Relaxed surfaces of NdSP (Pnma)

Miller indices refer to the conventional cell with roughly a = 5.6 Å, b = 5.5 Å, c = 17.0 Å. A slab's termination, or an adsorbate's site, needn't be the most stable one. Unless it was free, the lattice is the bulk crystal's, which may come from another functional.

A (021) slab (32 Nd, 32 P and 32 S atoms), relaxed in r2SCAN with the first 36 atoms held:
96
Lattice="5.5852 0 0 0 34.8429 0 0 0 26.3985" pbc="T T F"
Nd 5.489 6.377 11.218
Nd 2.7 23.618 11.188
P 4.497 34.833 11.338
P 1.088 17.51 11.354
P 1.088 0.01 11.845
P 4.497 17.333 11.83
Nd 2.885 11.225 11.995
Nd 0.096 28.466 11.966
S 0.069 11.811 12.089
S 2.881 29.348 12.107
S 0.089 31.409 12.438
S 2.862 14.103 12.456
Nd 0.092 14.689 12.55
Nd 2.888 32.291 12.579
P 1.704 8.581 12.716
P 3.881 25.904 12.7
P 3.881 8.404 13.191
P 1.704 25.924 13.207
Nd 2.697 19.536 13.328
Nd 5.493 2.296 13.357
S 2.724 2.882 13.451
S 5.497 20.419 13.469
S 5.516 5.174 13.818
S 2.704 22.48 13.8
Nd 2.7 5.759 13.912
Nd 5.489 23.362 13.941
P 4.497 16.975 14.062
P 1.088 34.495 14.077
P 1.088 16.995 14.569
P 4.497 34.317 14.553
Nd 0.096 10.607 14.689
Nd 2.885 28.21 14.719
S 2.881 11.49 14.831
S 0.069 28.796 14.812
S 0.089 13.55 15.161
S 2.862 31.087 15.18
S 2.708 3.711 7.892
S 5.562 21.234 7.878
Nd 5.474 3.32 8.016
P 1.53 26.697 7.994
Nd 2.757 20.46 8.093
S 5.552 6.134 8.222
P 0.738 0.394 8.309
S 2.786 23.361 8.284
Nd 2.758 6.631 8.642
Nd 5.57 24.056 8.551
P 4.333 17.847 8.803
P 0.883 17.882 9.139
P 4.476 0.598 9.223
S 2.855 12.375 9.255
Nd 2.86 29.094 9.34
S 0.053 29.676 9.279
Nd 0.052 11.639 9.409
S 2.884 31.947 9.649
S 0.082 14.437 9.697
Nd 0.123 32.525 9.833
P 3.935 8.92 9.939
Nd 2.91 15.311 9.883
P 1.673 26.329 10.062
P 1.797 8.95 10.434
P 3.859 26.279 10.484
Nd 2.683 2.533 10.587
Nd 5.467 20.117 10.635
S 5.494 3.451 10.717
S 2.698 20.757 10.768
S 2.71 5.449 11.07
S 5.513 23.025 11.094
Nd 2.913 14.413 15.308
Nd 0.098 31.712 15.289
P 3.943 8.058 15.404
P 1.725 25.548 15.421
P 1.771 8.01 15.82
P 3.909 25.5 15.843
Nd 2.626 1.564 16.015
Nd 5.47 19.297 16.082
S 5.418 2.588 16.237
S 2.707 19.88 16.261
S 2.603 4.715 16.631
Nd 5.354 5.482 16.635
S 5.533 22.152 16.627
Nd 2.725 22.727 16.566
P 1.145 16.371 16.679
P 4.672 33.953 16.777
P 1.228 33.961 17.117
Nd 2.991 10.247 17.389
Nd 0.011 27.769 17.36
S 0.177 10.851 17.616
S 2.79 28.456 17.628
P 2.141 6.827 17.743
P 4.922 16.607 17.651
Nd 2.806 31.36 17.845
Nd 0.175 13.647 17.878
P 4.057 25.124 17.908
S 2.962 13.235 18.005
S 0.006 30.586 18.04
P 3.91 7.553 18.52
